Relaxed structures: Fm-3m Cu(100) on P-4m2 Ga2AsP(100) [zincblende (110)]

10 cells of Cu(100) on 3 of Ga2AsP(100), with [01-3] along [001]; the film is strained by +4.0% and −1.5% in the plane and −1.5% along its normal. The learned potential PET-MAD placed the film on the substrate, for up to three pairs of terminations. DFT then relaxed up to 6 Å on each side of the interface, with the rest of the substrate held and the rest of the film rigid, and the same atoms of each slab alone.

The interface (As18Cu70Ga36P18), relaxed in r2SCAN+rVV10:
142
Lattice="0 5.5611 0 -11.7367 0 0 0 0 48" pbc="T T F"
As -7.824 0.17 6.944
As -3.912 0.17 6.944
As 0 0.17 6.944
Ga -9.781 4.547 7.679
Ga -5.869 4.547 7.679
Ga -1.956 4.547 7.679
Ga -11.73 1.435 9.066
Ga -7.818 1.435 9.066
Ga -3.906 1.435 9.066
P -9.775 2.784 9.213
P -5.863 2.784 9.213
P -1.951 2.784 9.213
As -11.733 0.038 11.105
As -7.821 0.038 11.105
As -3.908 0.038 11.105
Ga -9.776 4.15 11.163
Ga -5.864 4.15 11.163
Ga -1.952 4.15 11.163
Ga -7.824 1.439 13.091
Ga -3.912 1.439 13.091
Ga 0 1.439 13.091
P -9.781 2.781 13.091
P -5.868 2.781 13.091
P -1.956 2.781 13.091
As -7.824 0 15.047
As -3.912 0 15.047
As 0 0 15.047
Ga -9.781 4.122 15.047
Ga -5.868 4.122 15.047
Ga -1.956 4.122 15.047
Ga -7.824 1.439 17.003
Ga -3.912 1.439 17.003
Ga 0 1.439 17.003
P -9.781 2.781 17.003
P -5.868 2.781 17.003
P -1.956 2.781 17.003
As -7.824 0 18.959
As -3.912 0 18.959
As 0 0 18.959
Ga -9.781 4.122 18.959
Ga -5.868 4.122 18.959
Ga -1.956 4.122 18.959
Ga -7.824 1.439 20.915
Ga -3.912 1.439 20.915
Ga 0 1.439 20.915
P -9.781 2.781 20.915
P -5.868 2.781 20.915
P -1.956 2.781 20.915
As -7.824 0 22.871
As -3.912 0 22.871
As 0 0 22.871
Ga -9.781 4.122 22.871
Ga -5.868 4.122 22.871
Ga -1.956 4.122 22.871
Ga -11.725 1.458 24.82
Ga -3.925 1.461 24.799
P -9.771 2.793 24.837
P -5.886 2.773 24.834
P -1.955 2.769 24.796
Ga -7.83 1.416 24.852
Ga -1.944 4.139 26.704
As -3.925 5.527 26.694
As -0.022 0.023 26.781
Ga -9.818 4.135 26.803
Ga -5.86 4.088 26.809
As -7.81 5.536 26.834
Ga -3.799 1.313 28.654
Ga -7.828 1.494 28.721
P -9.829 2.774 28.725
P -2.036 2.869 28.674
Ga -0.147 1.295 28.833
P -5.732 2.928 28.898
Cu -3.367 3.77 30.511
Cu -5.771 4.732 30.546
Cu -2.346 0.49 30.647
Cu -10.367 1.522 30.718
Cu -1.06 2.73 30.735
Cu -9.428 3.881 30.66
Cu -11.725 5.022 30.659
Cu -8.078 0.344 30.82
Cu -4.73 1.482 30.785
Cu -7.069 2.629 30.773
Cu -0.532 1.026 32.429
Cu -2.897 2.139 32.44
Cu -11.103 3.255 32.448
Cu -1.706 4.363 32.433
Cu -4.038 5.379 32.382
Cu -6.379 0.915 32.476
Cu -8.756 2.114 32.485
Cu -5.217 3.207 32.456
Cu -7.573 4.282 32.496
Cu -9.913 5.44 32.48
Cu -8.158 0.426 34.216
Cu -2.295 0.445 34.177
Cu -4.625 1.527 34.184
Cu -10.515 1.556 34.191
Cu -6.97 2.626 34.2
Cu -1.122 2.665 34.192
Cu -9.346 3.774 34.214
Cu -3.464 3.781 34.198
Cu -11.693 4.896 34.2
Cu -5.802 4.865 34.209
Cu -6.399 0.988 35.945
Cu -0.531 0.988 35.945
Cu -8.746 2.1 35.945
Cu -2.878 2.1 35.945
Cu -11.094 3.212 35.945
Cu -5.225 3.212 35.945
Cu -7.573 4.324 35.945
Cu -1.704 4.324 35.945
Cu -9.92 5.437 35.945
Cu -4.052 5.437 35.945
Cu -8.159 0.432 37.67
Cu -2.291 0.432 37.67
Cu -10.506 1.544 37.67
Cu -4.638 1.544 37.67
Cu -6.985 2.657 37.67
Cu -1.117 2.657 37.67
Cu -9.333 3.769 37.67
Cu -3.464 3.769 37.67
Cu -11.68 4.881 37.67
Cu -5.812 4.881 37.67
Cu -6.402 0.987 39.423
Cu -0.534 0.987 39.423
Cu -8.749 2.099 39.423
Cu -2.881 2.099 39.423
Cu -11.097 3.211 39.423
Cu -5.228 3.211 39.423
Cu -7.576 4.323 39.423
Cu -1.707 4.323 39.423
Cu -9.923 5.435 39.423
Cu -4.055 5.435 39.423
Cu -8.162 0.43 41.114
Cu -2.294 0.43 41.114
Cu -10.509 1.542 41.114
Cu -4.641 1.542 41.114
Cu -6.988 2.654 41.114
Cu -1.12 2.654 41.114
Cu -9.336 3.766 41.114
Cu -3.467 3.766 41.114
Cu -11.683 4.879 41.114
Cu -5.815 4.879 41.114

The strained slab of Fm-3m Cu(100) alone (Cu70), relaxed in r2SCAN+rVV10:
70
Lattice="0 5.5611 0 -11.7367 0 0 0 0 24" pbc="T T F"
Cu -8.16 0.433 6.802
Cu -2.295 0.434 6.803
Cu -10.508 1.545 6.802
Cu -4.642 1.547 6.803
Cu -6.989 2.66 6.802
Cu -1.119 2.657 6.803
Cu -9.336 3.772 6.803
Cu -3.467 3.771 6.803
Cu -11.684 4.883 6.803
Cu -5.814 4.883 6.803
Cu -6.402 0.991 8.499
Cu -0.533 0.99 8.5
Cu -8.748 2.102 8.499
Cu -2.88 2.102 8.5
Cu -11.096 3.214 8.499
Cu -5.228 3.215 8.5
Cu -7.575 4.327 8.5
Cu -1.707 4.327 8.499
Cu -9.922 5.439 8.5
Cu -4.054 5.44 8.5
Cu -8.162 0.435 10.253
Cu -2.292 0.434 10.254
Cu -10.509 1.547 10.254
Cu -4.64 1.547 10.254
Cu -6.988 2.659 10.253
Cu -1.119 2.659 10.253
Cu -9.335 3.771 10.253
Cu -3.467 3.771 10.253
Cu -11.682 4.883 10.253
Cu -5.814 4.884 10.253
Cu -6.4 0.991 12.001
Cu -0.532 0.991 12.001
Cu -8.748 2.103 12.001
Cu -2.879 2.103 12.001
Cu -11.095 3.215 12.001
Cu -5.227 3.215 12.001
Cu -7.574 4.327 12.001
Cu -1.706 4.327 12.001
Cu -9.921 5.44 12.001
Cu -4.053 5.44 12.001
Cu -8.16 0.435 13.726
Cu -2.292 0.435 13.726
Cu -10.508 1.547 13.726
Cu -4.639 1.547 13.726
Cu -6.987 2.659 13.726
Cu -1.118 2.659 13.726
Cu -9.334 3.772 13.726
Cu -3.466 3.772 13.726
Cu -11.681 4.884 13.726
Cu -5.813 4.884 13.726
Cu -6.403 0.989 15.479
Cu -0.535 0.989 15.479
Cu -8.751 2.102 15.479
Cu -2.882 2.102 15.479
Cu -11.098 3.214 15.479
Cu -5.23 3.214 15.479
Cu -7.577 4.326 15.479
Cu -1.709 4.326 15.479
Cu -9.924 5.438 15.479
Cu -4.056 5.438 15.479
Cu -8.164 0.433 17.17
Cu -2.295 0.433 17.17
Cu -10.511 1.545 17.17
Cu -4.642 1.545 17.17
Cu -6.99 2.657 17.17
Cu -1.121 2.657 17.17
Cu -9.337 3.769 17.17
Cu -3.469 3.769 17.17
Cu -11.684 4.881 17.17
Cu -5.816 4.881 17.17

The interface (As18Cu70Ga36P18), relaxed in r2SCAN+rVV10:
142
Lattice="0 5.5611 0 -11.7367 0 0 0 0 48" pbc="T T F"
P -9.78 2.947 6.977
P -5.868 2.947 6.977
P -1.956 2.947 6.977
Ga -7.826 1.808 7.519
Ga -3.914 1.808 7.519
Ga -0.001 1.808 7.519
Ga -9.775 4.116 9.045
Ga -5.863 4.116 9.045
Ga -1.951 4.116 9.045
As -11.732 5.553 9.089
As -7.82 5.553 9.089
As -3.907 5.553 9.089
P -9.779 2.796 11.046
P -5.867 2.796 11.046
P -1.955 2.796 11.046
Ga -11.735 1.444 11.06
Ga -7.823 1.444 11.06
Ga -3.91 1.444 11.06
As -7.824 0 13.007
As -3.912 0 13.007
As 0 0 13.007
Ga -9.781 4.122 13.007
Ga -5.868 4.122 13.007
Ga -1.956 4.122 13.007
Ga -7.824 1.439 14.963
Ga -3.912 1.439 14.963
Ga 0 1.439 14.963
P -9.781 2.781 14.963
P -5.868 2.781 14.963
P -1.956 2.781 14.963
As -7.824 0 16.919
As -3.912 0 16.919
As 0 0 16.919
Ga -9.781 4.122 16.919
Ga -5.868 4.122 16.919
Ga -1.956 4.122 16.919
Ga -7.824 1.439 18.875
Ga -3.912 1.439 18.875
Ga 0 1.439 18.875
P -9.781 2.781 18.875
P -5.868 2.781 18.875
P -1.956 2.781 18.875
As -7.824 0 20.831
As -3.912 0 20.831
As 0 0 20.831
Ga -9.781 4.122 20.831
Ga -5.868 4.122 20.831
Ga -1.956 4.122 20.831
Ga -7.824 1.439 22.787
Ga -3.912 1.439 22.787
Ga 0 1.439 22.787
P -9.781 2.781 22.787
P -5.868 2.781 22.787
P -1.956 2.781 22.787
As -7.82 0.002 24.736
Ga -5.848 4.131 24.744
Ga -1.982 4.131 24.726
Ga -9.779 4.152 24.705
As -0.017 5.549 24.734
As -3.904 0.028 24.781
Ga -0.013 1.491 26.621
P -5.847 2.714 26.646
P -9.822 2.816 26.633
Ga -7.859 1.476 26.666
P -1.945 2.825 26.694
Ga -3.876 1.406 26.813
As -7.874 5.527 28.542
Ga -6.026 3.906 28.626
Ga -9.866 4.102 28.6
Ga -1.716 4.022 28.728
As -0.033 0.461 28.837
As -3.91 5.462 28.801
Cu -1.931 0.258 30.549
Cu -10.088 1.42 30.542
Cu -0.744 2.434 30.481
Cu -11.163 4.548 30.64
Cu -4.23 1.384 30.655
Cu -6.496 2.52 30.667
Cu -3.024 3.53 30.704
Cu -8.825 3.557 30.727
Cu -7.716 0.377 30.793
Cu -5.357 4.713 30.77
Cu -0.104 0.785 32.332
Cu -2.409 1.893 32.398
Cu -10.652 2.989 32.393
Cu -4.745 3.016 32.434
Cu -1.234 4.119 32.352
Cu -7.124 4.162 32.446
Cu -9.504 5.292 32.41
Cu -3.581 5.264 32.429
Cu -5.945 0.836 32.467
Cu -8.31 1.952 32.471
Cu -1.823 0.238 34.141
Cu -0.666 2.464 34.134
Cu -11.239 4.693 34.137
Cu -7.719 0.257 34.171
Cu -10.084 1.365 34.16
Cu -4.172 1.369 34.175
Cu -6.533 2.487 34.177
Cu -8.902 3.611 34.164
Cu -2.989 3.588 34.153
Cu -5.347 4.7 34.157
Cu -5.948 0.81 35.904
Cu -0.08 0.81 35.904
Cu -8.295 1.922 35.904
Cu -2.427 1.922 35.904
Cu -10.643 3.034 35.904
Cu -4.774 3.034 35.904
Cu -7.122 4.146 35.904
Cu -1.253 4.146 35.904
Cu -9.469 5.258 35.904
Cu -3.6 5.258 35.904
Cu -7.708 0.254 37.629
Cu -1.84 0.254 37.629
Cu -10.055 1.366 37.629
Cu -4.187 1.366 37.629
Cu -6.534 2.478 37.629
Cu -0.666 2.478 37.629
Cu -8.882 3.591 37.629
Cu -3.013 3.591 37.629
Cu -11.229 4.703 37.629
Cu -5.361 4.703 37.629
Cu -5.951 0.808 39.382
Cu -0.083 0.808 39.382
Cu -8.298 1.921 39.382
Cu -2.43 1.921 39.382
Cu -10.646 3.033 39.382
Cu -4.777 3.033 39.382
Cu -7.125 4.145 39.382
Cu -1.256 4.145 39.382
Cu -9.472 5.257 39.382
Cu -3.603 5.257 39.382
Cu -7.711 0.252 41.073
Cu -1.843 0.252 41.073
Cu -10.058 1.364 41.073
Cu -4.19 1.364 41.073
Cu -6.537 2.476 41.073
Cu -0.669 2.476 41.073
Cu -8.885 3.588 41.073
Cu -3.016 3.588 41.073
Cu -11.232 4.7 41.073
Cu -5.364 4.7 41.073
